Relaxed structures from a DFT study of an adlayer of SiCl on Si-terminated NbSi2(10-12)

They can include metastable forms and reference structures, such as a clean host or a free molecule. Learned potentials proposed many of the starting structures, and made any amorphous part.

A slab (ClNb27Si61), relaxed in rev-vdW-DF2 with the first 45 atoms held:
89
Lattice="14.3393 0 0 -4.658 10.7008 0 0 0 25" pbc="T T F"
Si 10.837 1.617 6
Si 6.56 2.243 6.037
Si -0.275 5.184 6
Si 9.787 5.81 6.037
Si 2.952 8.751 6
Si -1.325 9.377 6.037
Si 13.782 0.504 6.487
Si 2.67 4.071 6.487
Si 5.897 7.638 6.487
Nb 8.364 0.541 6.881
Si 4.105 1.081 6.863
Nb 11.592 4.108 6.881
Si 7.332 4.648 6.863
Nb 0.479 7.674 6.881
Si 10.559 8.215 6.863
Nb 0.284 2.986 7.313
Nb 3.511 6.553 7.313
Nb 6.738 10.12 7.313
Nb 1.702 0.082 7.744
Nb 4.929 3.648 7.744
Nb 8.156 7.215 7.744
Si 9.119 3.031 7.763
Si -1.993 6.598 7.763
Si 1.234 10.165 7.763
Si 12.238 1.901 8.138
Si 1.126 5.468 8.138
Si 4.353 9.035 8.138
Si 6.803 2.023 8.588
Si 2.526 2.649 8.626
Si 10.03 5.59 8.588
Si 5.753 6.216 8.626
Si -1.082 9.157 8.588
Si 8.981 9.783 8.626
Si 9.748 0.911 9.076
Si -1.364 4.478 9.076
Si 1.863 8.045 9.076
Nb 4.331 0.947 9.47
Si 0.071 1.487 9.451
Nb 7.558 4.514 9.47
Si 3.298 5.054 9.451
Nb 10.785 8.081 9.47
Si 6.525 8.621 9.451
Nb 10.589 3.393 9.901
Nb -0.523 6.96 9.901
Nb 2.704 10.526 9.901
Nb 12.016 0.488 10.342
Si 5.082 3.425 10.318
Nb 0.894 4.056 10.31
Si 8.306 6.995 10.323
Nb 4.111 7.625 10.303
Si -2.779 10.572 10.315
Si 8.222 2.305 10.712
Si 11.465 5.862 10.702
Si 0.339 9.436 10.712
Si 12.822 3.069 11.187
Si 5.957 6.003 11.233
Si 1.723 6.629 11.175
Si 9.243 9.581 11.174
Si 4.949 10.207 11.181
Si 2.732 2.431 11.256
Si 5.709 1.332 11.706
Si 8.931 4.898 11.708
Si -2.172 8.432 11.712
Nb 0.313 1.412 12.031
Nb 3.535 4.947 12.042
Nb 6.787 8.521 12.057
Si 10.425 1.918 12.222
Si -0.646 5.476 12.214
Si 2.584 9.036 12.21
Nb 3.369 0.197 12.413
Nb 6.571 3.773 12.399
Nb 9.784 7.354 12.413
Nb 7.964 0.886 12.864
Si 1.146 3.818 12.947
Nb 11.186 4.464 12.864
Si 4.415 7.353 12.94
Nb 0.073 8.02 12.867
Si 12.281 0.371 12.969
Si 4.188 2.626 13.219
Si 7.38 6.154 13.227
Si -3.63 9.833 13.197
Si 12.888 2.716 13.616
Si 8.907 3.305 13.613
Si 1.703 6.182 13.575
Si -2.194 6.845 13.607
Si 4.92 9.736 13.583
Si 1.038 10.422 13.591
Si 8.573 9.107 14.008
Cl 8.155 8.985 16.045

A slab (ClNb27Si61), relaxed in rev-vdW-DF2 with the first 45 atoms held:
89
Lattice="14.3393 0 0 -4.658 10.7008 0 0 0 25" pbc="T T F"
Si 10.837 1.617 6
Si 6.56 2.243 6.037
Si -0.275 5.184 6
Si 9.787 5.81 6.037
Si 2.952 8.751 6
Si -1.325 9.377 6.037
Si 13.782 0.504 6.487
Si 2.67 4.071 6.487
Si 5.897 7.638 6.487
Nb 8.364 0.541 6.881
Si 4.105 1.081 6.863
Nb 11.592 4.108 6.881
Si 7.332 4.648 6.863
Nb 0.479 7.674 6.881
Si 10.559 8.215 6.863
Nb 0.284 2.986 7.313
Nb 3.511 6.553 7.313
Nb 6.738 10.12 7.313
Nb 1.702 0.082 7.744
Nb 4.929 3.648 7.744
Nb 8.156 7.215 7.744
Si 9.119 3.031 7.763
Si -1.993 6.598 7.763
Si 1.234 10.165 7.763
Si 12.238 1.901 8.138
Si 1.126 5.468 8.138
Si 4.353 9.035 8.138
Si 6.803 2.023 8.588
Si 2.526 2.649 8.626
Si 10.03 5.59 8.588
Si 5.753 6.216 8.626
Si -1.082 9.157 8.588
Si 8.981 9.783 8.626
Si 9.748 0.911 9.076
Si -1.364 4.478 9.076
Si 1.863 8.045 9.076
Nb 4.331 0.947 9.47
Si 0.071 1.487 9.451
Nb 7.558 4.514 9.47
Si 3.298 5.054 9.451
Nb 10.785 8.081 9.47
Si 6.525 8.621 9.451
Nb 10.589 3.393 9.901
Nb -0.523 6.96 9.901
Nb 2.704 10.526 9.901
Nb 12.002 0.501 10.309
Si 5.089 3.424 10.32
Nb 0.894 4.053 10.303
Si 8.306 6.99 10.325
Nb 4.121 7.628 10.311
Si -2.802 10.566 10.324
Si 8.217 2.307 10.711
Si 11.445 5.859 10.708
Si 0.335 9.439 10.715
Si 12.831 3.066 11.181
Si 1.736 6.606 11.151
Si 9.165 9.558 11.219
Si 4.95 10.201 11.175
Si 2.725 2.435 11.261
Si 5.951 5.996 11.252
Si -2.169 8.449 11.634
Si 5.704 1.318 11.713
Si 8.936 4.9 11.712
Nb 0.304 1.387 12.026
Nb 3.541 4.94 12.046
Nb 6.762 8.52 12.038
Si 10.454 1.902 12.213
Si -0.617 5.465 12.222
Si 2.575 9.024 12.194
Nb 3.354 0.183 12.44
Nb 6.589 3.768 12.406
Nb 9.812 7.358 12.41
Nb 7.969 0.887 12.865
Nb 11.191 4.447 12.87
Si 4.381 7.382 12.946
Nb 0.085 8.03 12.864
Si 12.241 0.235 12.951
Si 1.17 3.781 12.953
Si 4.213 2.629 13.214
Si 7.415 6.21 13.207
Si -3.673 9.85 13.205
Si 12.799 2.594 13.583
Si 8.924 3.297 13.61
Si 1.749 6.208 13.559
Si -2.234 6.822 13.559
Si 4.943 9.754 13.578
Si 1.082 10.433 13.632
Si -1.762 9.093 14.466
Cl -1.673 9.376 16.524

A slab (Cl4Nb27Si64), relaxed in rev-vdW-DF2 with the first 45 atoms held:
95
Lattice="14.3393 0 0 -4.658 10.7008 0 0 0 25" pbc="T T F"
Si 10.837 1.617 6
Si 6.56 2.243 6.037
Si -0.275 5.184 6
Si 9.787 5.81 6.037
Si 2.952 8.751 6
Si -1.325 9.377 6.037
Si 13.782 0.504 6.487
Si 2.67 4.071 6.487
Si 5.897 7.638 6.487
Nb 8.364 0.541 6.881
Si 4.105 1.081 6.863
Nb 11.592 4.108 6.881
Si 7.332 4.648 6.863
Nb 0.479 7.674 6.881
Si 10.559 8.215 6.863
Nb 0.284 2.986 7.313
Nb 3.511 6.553 7.313
Nb 6.738 10.12 7.313
Nb 1.702 0.082 7.744
Nb 4.929 3.648 7.744
Nb 8.156 7.215 7.744
Si 9.119 3.031 7.763
Si -1.993 6.598 7.763
Si 1.234 10.165 7.763
Si 12.238 1.901 8.138
Si 1.126 5.468 8.138
Si 4.353 9.035 8.138
Si 6.803 2.023 8.588
Si 2.526 2.649 8.626
Si 10.03 5.59 8.588
Si 5.753 6.216 8.626
Si -1.082 9.157 8.588
Si 8.981 9.783 8.626
Si 9.748 0.911 9.076
Si -1.364 4.478 9.076
Si 1.863 8.045 9.076
Nb 4.331 0.947 9.47
Si 0.071 1.487 9.451
Nb 7.558 4.514 9.47
Si 3.298 5.054 9.451
Nb 10.785 8.081 9.47
Si 6.525 8.621 9.451
Nb 10.589 3.393 9.901
Nb -0.523 6.96 9.901
Nb 2.704 10.526 9.901
Nb 12.004 0.482 10.338
Si 5.097 3.441 10.315
Nb 0.899 4.045 10.326
Si 8.318 6.999 10.315
Nb 4.119 7.615 10.342
Si -2.793 10.58 10.321
Si 8.23 2.293 10.702
Si 11.462 5.843 10.7
Si 0.341 9.431 10.7
Si 2.796 2.458 11.179
Si 12.83 3.055 11.182
Si 6.027 6.021 11.183
Si 1.721 6.604 11.162
Si 9.241 9.577 11.156
Si 4.934 10.196 11.176
Si -2.177 8.427 11.634
Si 5.717 1.277 11.678
Si 8.938 4.855 11.688
Nb 3.568 4.971 12.049
Nb 6.783 8.548 12.038
Nb 0.351 1.396 12.062
Si 10.415 1.916 12.21
Si -0.68 5.494 12.214
Si 2.523 9.043 12.193
Nb 6.536 3.767 12.428
Nb 9.738 7.352 12.443
Nb 3.322 0.196 12.459
Nb 0.064 8.027 12.849
Nb 7.946 0.887 12.86
Nb 11.172 4.444 12.859
Si 12.26 0.371 12.977
Si 1.16 3.95 12.963
Si 4.371 7.498 12.985
Si 4.284 2.616 13.232
Si 7.512 6.186 13.249
Si -3.693 9.767 13.319
Si 12.884 2.693 13.62
Si 8.919 3.292 13.619
Si 1.809 6.302 13.605
Si -2.271 6.835 13.599
Si 4.997 9.837 13.609
Si 1.059 10.441 13.642
Si 2.116 1.993 14.026
Si 5.365 5.564 14.022
Si 8.488 9.09 14.054
Si -1.706 9.077 14.5
Cl 1.63 1.945 16.049
Cl 4.868 5.379 16.035
Cl 7.993 8.929 16.067
Cl -1.437 9.357 16.537

A slab (Cl4Nb27Si64), relaxed in rev-vdW-DF2 with the first 45 atoms held:
95
Lattice="14.3393 0 0 -4.658 10.7008 0 0 0 25" pbc="T T F"
Si 10.837 1.617 6
Si 6.56 2.243 6.037
Si -0.275 5.184 6
Si 9.787 5.81 6.037
Si 2.952 8.751 6
Si -1.325 9.377 6.037
Si 13.782 0.504 6.487
Si 2.67 4.071 6.487
Si 5.897 7.638 6.487
Nb 8.364 0.541 6.881
Si 4.105 1.081 6.863
Nb 11.592 4.108 6.881
Si 7.332 4.648 6.863
Nb 0.479 7.674 6.881
Si 10.559 8.215 6.863
Nb 0.284 2.986 7.313
Nb 3.511 6.553 7.313
Nb 6.738 10.12 7.313
Nb 1.702 0.082 7.744
Nb 4.929 3.648 7.744
Nb 8.156 7.215 7.744
Si 9.119 3.031 7.763
Si -1.993 6.598 7.763
Si 1.234 10.165 7.763
Si 12.238 1.901 8.138
Si 1.126 5.468 8.138
Si 4.353 9.035 8.138
Si 6.803 2.023 8.588
Si 2.526 2.649 8.626
Si 10.03 5.59 8.588
Si 5.753 6.216 8.626
Si -1.082 9.157 8.588
Si 8.981 9.783 8.626
Si 9.748 0.911 9.076
Si -1.364 4.478 9.076
Si 1.863 8.045 9.076
Nb 4.331 0.947 9.47
Si 0.071 1.487 9.451
Nb 7.558 4.514 9.47
Si 3.298 5.054 9.451
Nb 10.785 8.081 9.47
Si 6.525 8.621 9.451
Nb 10.589 3.393 9.901
Nb -0.523 6.96 9.901
Nb 2.704 10.526 9.901
Nb 11.992 0.492 10.303
Si 5.099 3.442 10.335
Nb 0.901 4.057 10.336
Si 8.323 6.992 10.313
Nb 4.135 7.619 10.339
Si -2.809 10.565 10.315
Si 8.236 2.296 10.7
Si 11.444 5.862 10.707
Si 0.353 9.415 10.702
Si 2.787 2.435 11.162
Si 12.834 3.058 11.166
Si 6.007 6.005 11.171
Si 1.727 6.624 11.182
Si 9.172 9.551 11.196
Si 4.945 10.169 11.16
Si 5.708 1.29 11.643
Si -2.182 8.455 11.636
Si 8.934 4.859 11.711
Nb 3.562 4.955 12.046
Nb 6.771 8.535 12.024
Nb 0.32 1.369 12.073
Si 10.455 1.897 12.191
Si -0.655 5.469 12.216
Si 2.55 9.05 12.214
Nb 3.297 0.197 12.44
Nb 9.797 7.342 12.406
Nb 6.575 3.762 12.475
Si 12.247 0.251 12.948
Nb 7.961 0.922 12.858
Nb 11.186 4.448 12.866
Nb 0.062 8.032 12.869
Si 1.17 3.893 12.976
Si 4.414 7.522 12.975
Si 7.445 6.251 13.197
Si -3.777 9.786 13.249
Si 4.125 2.671 13.345
Si 12.799 2.607 13.581
Si 8.988 3.28 13.643
Si 1.732 6.202 13.624
Si -2.23 6.83 13.56
Si 5.053 9.891 13.601
Si 0.983 10.402 13.631
Si 5.257 5.496 14.025
Si 1.991 1.841 14.078
Si 6.079 1.907 14.515
Si -1.776 9.147 14.472
Cl 1.51 1.853 16.098
Cl 4.807 5.464 16.056
Cl 6.426 2.17 16.545
Cl -1.59 9.332 16.53

A slab (Cl4Nb27Si64), relaxed in rev-vdW-DF2 with the first 45 atoms held:
95
Lattice="14.3393 0 0 -4.658 10.7008 0 0 0 25" pbc="T T F"
Si 10.837 1.617 6
Si 6.56 2.243 6.037
Si -0.275 5.184 6
Si 9.787 5.81 6.037
Si 2.952 8.751 6
Si -1.325 9.377 6.037
Si 13.782 0.504 6.487
Si 2.67 4.071 6.487
Si 5.897 7.638 6.487
Nb 8.364 0.541 6.881
Si 4.105 1.081 6.863
Nb 11.592 4.108 6.881
Si 7.332 4.648 6.863
Nb 0.479 7.674 6.881
Si 10.559 8.215 6.863
Nb 0.284 2.986 7.313
Nb 3.511 6.553 7.313
Nb 6.738 10.12 7.313
Nb 1.702 0.082 7.744
Nb 4.929 3.648 7.744
Nb 8.156 7.215 7.744
Si 9.119 3.031 7.763
Si -1.993 6.598 7.763
Si 1.234 10.165 7.763
Si 12.238 1.901 8.138
Si 1.126 5.468 8.138
Si 4.353 9.035 8.138
Si 6.803 2.023 8.588
Si 2.526 2.649 8.626
Si 10.03 5.59 8.588
Si 5.753 6.216 8.626
Si -1.082 9.157 8.588
Si 8.981 9.783 8.626
Si 9.748 0.911 9.076
Si -1.364 4.478 9.076
Si 1.863 8.045 9.076
Nb 4.331 0.947 9.47
Si 0.071 1.487 9.451
Nb 7.558 4.514 9.47
Si 3.298 5.054 9.451
Nb 10.785 8.081 9.47
Si 6.525 8.621 9.451
Nb 10.589 3.393 9.901
Nb -0.523 6.96 9.901
Nb 2.704 10.526 9.901
Nb 12.018 0.494 10.343
Si 5.083 3.422 10.328
Nb 0.892 4.054 10.306
Si 8.315 7.001 10.329
Nb 4.115 7.62 10.309
Si -2.789 10.567 10.333
Si 8.218 2.295 10.71
Si 11.47 5.849 10.7
Si 0.335 9.428 10.709
Si 2.732 2.417 11.199
Si 12.833 3.05 11.173
Si 5.94 5.969 11.188
Si 1.728 6.606 11.161
Si 9.238 9.571 11.17
Si 4.963 10.189 11.17
Si 5.702 1.309 11.638
Si 8.93 4.887 11.641
Si -2.179 8.433 11.649
Nb 0.326 1.399 12.013
Nb 3.526 4.94 12.026
Nb 6.779 8.494 12.063
Si 10.451 1.875 12.195
Si -0.641 5.473 12.183
Si 2.612 9.011 12.177
Nb 3.353 0.196 12.484
Nb 6.569 3.743 12.464
Nb 9.763 7.348 12.491
Nb 7.963 0.887 12.863
Nb 11.186 4.478 12.871
Nb 0.092 8.032 12.858
Si 12.312 0.379 12.992
Si 1.134 3.811 12.955
Si 4.385 7.323 12.978
Si 4.126 2.737 13.238
Si 7.302 6.226 13.248
Si -3.72 9.869 13.304
Si 12.93 2.719 13.611
Si 8.936 3.24 13.573
Si 1.706 6.176 13.573
Si -2.209 6.811 13.629
Si 4.875 9.68 13.578
Si 1.06 10.337 13.578
Si 8.441 9.046 14.068
Si 5.993 1.882 14.45
Si 9.261 5.519 14.472
Si -1.79 9.006 14.499
Cl 7.976 9.016 16.094
Cl 6.135 2.239 16.493
Cl 9.433 5.701 16.533
Cl -1.535 9.414 16.524

A slab (Cl4Nb27Si64), relaxed in rev-vdW-DF2 with the first 45 atoms held:
95
Lattice="14.3393 0 0 -4.658 10.7008 0 0 0 25" pbc="T T F"
Si 10.837 1.617 6
Si 6.56 2.243 6.037
Si -0.275 5.184 6
Si 9.787 5.81 6.037
Si 2.952 8.751 6
Si -1.325 9.377 6.037
Si 13.782 0.504 6.487
Si 2.67 4.071 6.487
Si 5.897 7.638 6.487
Nb 8.364 0.541 6.881
Si 4.105 1.081 6.863
Nb 11.592 4.108 6.881
Si 7.332 4.648 6.863
Nb 0.479 7.674 6.881
Si 10.559 8.215 6.863
Nb 0.284 2.986 7.313
Nb 3.511 6.553 7.313
Nb 6.738 10.12 7.313
Nb 1.702 0.082 7.744
Nb 4.929 3.648 7.744
Nb 8.156 7.215 7.744
Si 9.119 3.031 7.763
Si -1.993 6.598 7.763
Si 1.234 10.165 7.763
Si 12.238 1.901 8.138
Si 1.126 5.468 8.138
Si 4.353 9.035 8.138
Si 6.803 2.023 8.588
Si 2.526 2.649 8.626
Si 10.03 5.59 8.588
Si 5.753 6.216 8.626
Si -1.082 9.157 8.588
Si 8.981 9.783 8.626
Si 9.748 0.911 9.076
Si -1.364 4.478 9.076
Si 1.863 8.045 9.076
Nb 4.331 0.947 9.47
Si 0.071 1.487 9.451
Nb 7.558 4.514 9.47
Si 3.298 5.054 9.451
Nb 10.785 8.081 9.47
Si 6.525 8.621 9.451
Nb 10.589 3.393 9.901
Nb -0.523 6.96 9.901
Nb 2.704 10.526 9.901
Nb 11.998 0.482 10.302
Si 5.096 3.433 10.323
Nb 0.901 4.051 10.335
Si 8.317 6.997 10.324
Nb 4.124 7.622 10.341
Si -2.793 10.572 10.329
Si 8.238 2.281 10.701
Si 11.444 5.858 10.708
Si 0.346 9.431 10.698
Si 2.785 2.44 11.184
Si 12.845 3.042 11.166
Si 6.019 6.015 11.164
Si 1.725 6.623 11.168
Si 9.183 9.555 11.188
Si 4.938 10.184 11.175
Si 8.936 4.865 11.642
Si -2.185 8.444 11.632
Si 5.712 1.285 11.706
Nb 3.564 4.971 12.034
Nb 6.78 8.534 12.018
Nb 0.332 1.368 12.073
Si 10.474 1.909 12.2
Si -0.652 5.45 12.184
Si 2.519 9.027 12.197
Nb 3.326 0.176 12.471
Nb 6.519 3.797 12.461
Nb 9.798 7.328 12.461
Nb 0.064 8.031 12.845
Nb 7.961 0.881 12.859
Nb 11.192 4.451 12.862
Si 12.244 0.233 12.953
Si 1.199 3.927 12.977
Si 4.388 7.531 12.989
Si 4.237 2.624 13.231
Si 7.433 6.284 13.304
Si -3.824 9.809 13.265
Si 12.796 2.583 13.586
Si 8.855 3.25 13.605
Si 1.767 6.26 13.608
Si -2.181 6.786 13.568
Si 5.059 9.871 13.607
Si 1.093 10.427 13.661
Si 2.06 1.914 14.038
Si 5.271 5.556 14.049
Si 9.37 5.459 14.495
Si -1.881 9.051 14.45
Cl 1.641 1.914 16.073
Cl 4.784 5.36 16.064
Cl 9.596 5.909 16.512
Cl -1.698 9.222 16.51

A slab (Cl6Nb27Si66), relaxed in rev-vdW-DF2 with the first 45 atoms held:
99
Lattice="14.3393 0 0 -4.658 10.7008 0 0 0 25" pbc="T T F"
Si 10.837 1.617 6
Si 6.56 2.243 6.037
Si -0.275 5.184 6
Si 9.787 5.81 6.037
Si 2.952 8.751 6
Si -1.325 9.377 6.037
Si 13.782 0.504 6.487
Si 2.67 4.071 6.487
Si 5.897 7.638 6.487
Nb 8.364 0.541 6.881
Si 4.105 1.081 6.863
Nb 11.592 4.108 6.881
Si 7.332 4.648 6.863
Nb 0.479 7.674 6.881
Si 10.559 8.215 6.863
Nb 0.284 2.986 7.313
Nb 3.511 6.553 7.313
Nb 6.738 10.12 7.313
Nb 1.702 0.082 7.744
Nb 4.929 3.648 7.744
Nb 8.156 7.215 7.744
Si 9.119 3.031 7.763
Si -1.993 6.598 7.763
Si 1.234 10.165 7.763
Si 12.238 1.901 8.138
Si 1.126 5.468 8.138
Si 4.353 9.035 8.138
Si 6.803 2.023 8.588
Si 2.526 2.649 8.626
Si 10.03 5.59 8.588
Si 5.753 6.216 8.626
Si -1.082 9.157 8.588
Si 8.981 9.783 8.626
Si 9.748 0.911 9.076
Si -1.364 4.478 9.076
Si 1.863 8.045 9.076
Nb 4.331 0.947 9.47
Si 0.071 1.487 9.451
Nb 7.558 4.514 9.47
Si 3.298 5.054 9.451
Nb 10.785 8.081 9.47
Si 6.525 8.621 9.451
Nb 10.589 3.393 9.901
Nb -0.523 6.96 9.901
Nb 2.704 10.526 9.901
Nb 12.009 0.487 10.333
Si 5.089 3.433 10.321
Nb 0.897 4.054 10.333
Si 8.316 7 10.321
Nb 4.124 7.621 10.333
Si -2.796 10.567 10.321
Si 8.238 2.281 10.696
Si 11.465 5.848 10.696
Si 0.353 9.415 10.696
Si 2.778 2.433 11.156
Si 12.836 3.045 11.17
Si 6.005 6 11.155
Si 1.724 6.612 11.17
Si 9.232 9.567 11.156
Si 4.951 10.179 11.17
Si 5.705 1.292 11.641
Si 8.932 4.859 11.641
Si -2.18 8.426 11.641
Nb 0.337 1.383 12.044
Nb 3.564 4.949 12.045
Nb 6.791 8.517 12.044
Si 10.441 1.916 12.204
Si -0.671 5.483 12.204
Si 2.556 9.05 12.205
Nb 3.302 0.191 12.458
Nb 6.53 3.758 12.458
Nb 9.757 7.324 12.458
Nb 7.961 0.919 12.868
Nb 11.188 4.486 12.868
Nb 0.076 8.053 12.869
Si 12.278 0.357 12.974
Si 1.166 3.923 12.974
Si 4.394 7.492 12.974
Si 4.141 2.642 13.322
Si 7.368 6.209 13.322
Si -3.744 9.776 13.322
Si 12.895 2.693 13.608
Si 8.892 3.279 13.617
Si 1.782 6.259 13.608
Si -2.22 6.846 13.617
Si 5.01 9.827 13.608
Si 1.006 10.413 13.617
Si 1.978 1.895 14.07
Si 5.204 5.462 14.07
Si 8.433 9.029 14.07
Si 6.1 1.917 14.531
Si 9.327 5.484 14.531
Si -1.785 9.051 14.531
Cl 1.491 1.847 16.089
Cl 4.719 5.414 16.089
Cl 7.945 8.982 16.089
Cl 6.426 2.199 16.56
Cl 9.652 5.766 16.561
Cl -1.461 9.333 16.561

A slab (Cl6Nb27Si66), relaxed in rev-vdW-DF2 with the first 45 atoms held:
99
Lattice="14.3393 0 0 -4.658 10.7008 0 0 0 25" pbc="T T F"
Si 10.837 1.617 6
Si 6.56 2.243 6.037
Si -0.275 5.184 6
Si 9.787 5.81 6.037
Si 2.952 8.751 6
Si -1.325 9.377 6.037
Si 13.782 0.504 6.487
Si 2.67 4.071 6.487
Si 5.897 7.638 6.487
Nb 8.364 0.541 6.881
Si 4.105 1.081 6.863
Nb 11.592 4.108 6.881
Si 7.332 4.648 6.863
Nb 0.479 7.674 6.881
Si 10.559 8.215 6.863
Nb 0.284 2.986 7.313
Nb 3.511 6.553 7.313
Nb 6.738 10.12 7.313
Nb 1.702 0.082 7.744
Nb 4.929 3.648 7.744
Nb 8.156 7.215 7.744
Si 9.119 3.031 7.763
Si -1.993 6.598 7.763
Si 1.234 10.165 7.763
Si 12.238 1.901 8.138
Si 1.126 5.468 8.138
Si 4.353 9.035 8.138
Si 6.803 2.023 8.588
Si 2.526 2.649 8.626
Si 10.03 5.59 8.588
Si 5.753 6.216 8.626
Si -1.082 9.157 8.588
Si 8.981 9.783 8.626
Si 9.748 0.911 9.076
Si -1.364 4.478 9.076
Si 1.863 8.045 9.076
Nb 4.331 0.947 9.47
Si 0.071 1.487 9.451
Nb 7.558 4.514 9.47
Si 3.298 5.054 9.451
Nb 10.785 8.081 9.47
Si 6.525 8.621 9.451
Nb 10.589 3.393 9.901
Nb -0.523 6.96 9.901
Nb 2.704 10.526 9.901
Si 5.083 3.432 10.309
Nb 0.89 4.061 10.311
Si 8.319 7.006 10.332
Nb 4.126 7.628 10.345
Si -2.8 10.558 10.326
Nb 12.01 0.488 10.374
Si 8.23 2.283 10.701
Si 11.469 5.839 10.696
Si 0.338 9.427 10.697
Si 1.734 6.608 11.138
Si 2.728 2.416 11.168
Si 12.824 2.986 11.183
Si 6.002 5.99 11.155
Si 9.236 9.588 11.197
Si 4.931 10.18 11.185
Si 5.7 1.317 11.634
Si -2.159 8.418 11.62
Si 8.921 4.859 11.659
Nb 0.364 1.407 12.024
Nb 6.765 8.5 12.025
Nb 3.546 4.928 12.071
Si 10.392 1.989 12.192
Si -0.626 5.508 12.196
Si 2.545 9.022 12.158
Nb 3.362 0.182 12.424
Nb 6.501 3.752 12.448
Nb 9.775 7.328 12.475
Nb 7.929 0.908 12.877
Nb 11.19 4.517 12.876
Nb 0.08 8.059 12.86
Si 1.198 3.927 12.958
Si 4.374 7.474 13.024
Si 11.77 0.178 13.116
Si 4.08 2.639 13.236
Si 7.35 6.197 13.332
Si -3.68 9.857 13.342
Si -1.052 3.164 13.583
Si 1.848 6.375 13.578
Si -2.212 6.842 13.647
Si 1.045 10.39 13.574
Si 8.857 3.291 13.668
Si 4.92 9.775 13.66
Si 5.209 5.414 14.088
Si 8.399 8.83 14.091
Si 13.688 0.677 14.326
Si 6.042 1.985 14.475
Si 9.332 5.515 14.544
Si -1.773 9.039 14.532
Cl 7.676 8.583 16.039
Cl 4.73 5.405 16.109
Cl -0.396 1.087 16.339
Cl 6.216 2.137 16.534
Cl -1.475 9.504 16.533
Cl 9.697 5.73 16.578

A slab (Cl8Nb27Si68), relaxed in rev-vdW-DF2 with the first 45 atoms held:
103
Lattice="14.3393 0 0 -4.658 10.7008 0 0 0 25" pbc="T T F"
Si 10.837 1.617 6
Si 6.56 2.243 6.037
Si -0.275 5.184 6
Si 9.787 5.81 6.037
Si 2.952 8.751 6
Si -1.325 9.377 6.037
Si 13.782 0.504 6.487
Si 2.67 4.071 6.487
Si 5.897 7.638 6.487
Nb 8.364 0.541 6.881
Si 4.105 1.081 6.863
Nb 11.592 4.108 6.881
Si 7.332 4.648 6.863
Nb 0.479 7.674 6.881
Si 10.559 8.215 6.863
Nb 0.284 2.986 7.313
Nb 3.511 6.553 7.313
Nb 6.738 10.12 7.313
Nb 1.702 0.082 7.744
Nb 4.929 3.648 7.744
Nb 8.156 7.215 7.744
Si 9.119 3.031 7.763
Si -1.993 6.598 7.763
Si 1.234 10.165 7.763
Si 12.238 1.901 8.138
Si 1.126 5.468 8.138
Si 4.353 9.035 8.138
Si 6.803 2.023 8.588
Si 2.526 2.649 8.626
Si 10.03 5.59 8.588
Si 5.753 6.216 8.626
Si -1.082 9.157 8.588
Si 8.981 9.783 8.626
Si 9.748 0.911 9.076
Si -1.364 4.478 9.076
Si 1.863 8.045 9.076
Nb 4.331 0.947 9.47
Si 0.071 1.487 9.451
Nb 7.558 4.514 9.47
Si 3.298 5.054 9.451
Nb 10.785 8.081 9.47
Si 6.525 8.621 9.451
Nb 10.589 3.393 9.901
Nb -0.523 6.96 9.901
Nb 2.704 10.526 9.901
Si 5.093 3.445 10.336
Si 8.314 6.992 10.31
Si -2.796 10.571 10.312
Nb 12.005 0.493 10.356
Nb 0.906 4.071 10.361
Nb 4.123 7.62 10.38
Si 8.237 2.263 10.722
Si 11.456 5.846 10.694
Si 0.329 9.423 10.68
Si 9.249 9.576 11.146
Si 4.939 10.114 11.109
Si 2.805 2.444 11.165
Si 12.84 3.045 11.154
Si 6.016 5.992 11.16
Si 1.727 6.648 11.217
Si 5.714 1.297 11.65
Si 8.922 4.852 11.646
Si -2.2 8.418 11.642
Nb 0.363 1.403 12.033
Nb 6.853 8.522 12.023
Nb 3.557 4.962 12.06
Si 2.485 9.047 12.058
Si 10.439 1.977 12.164
Si -0.712 5.519 12.185
Nb 3.278 0.171 12.45
Nb 9.74 7.316 12.432
Nb 6.521 3.748 12.495
Nb 7.968 0.874 12.926
Nb 11.18 4.476 12.865
Nb 0.054 8.089 12.878
Si 1.047 3.868 13.011
Si 12.447 0.388 13.061
Si 4.564 7.614 13.07
Si 7.339 6.223 13.337
Si -3.729 9.768 13.302
Si 4.178 2.638 13.369
Si 5.524 10.393 13.43
Si 13.011 2.838 13.603
Si 8.878 3.276 13.646
Si 1.706 6.119 13.617
Si -2.29 6.871 13.644
Si 0.94 10.454 13.681
Si 2.038 1.899 14.078
Si 5.168 5.454 14.095
Si 8.495 8.995 14.093
Si 9.311 5.494 14.532
Si 6.132 1.894 14.62
Si -1.791 9.041 14.552
Si 3.609 9.29 14.628
Si 1.561 8.172 14.986
Cl 1.464 1.876 16.076
Cl 4.715 5.393 16.117
Cl 8.099 8.925 16.124
Cl 4.575 9.363 16.5
Cl 6.448 2.163 16.649
Cl 9.69 5.746 16.556
Cl -1.656 9.417 16.582
Cl 1.274 7.613 16.957
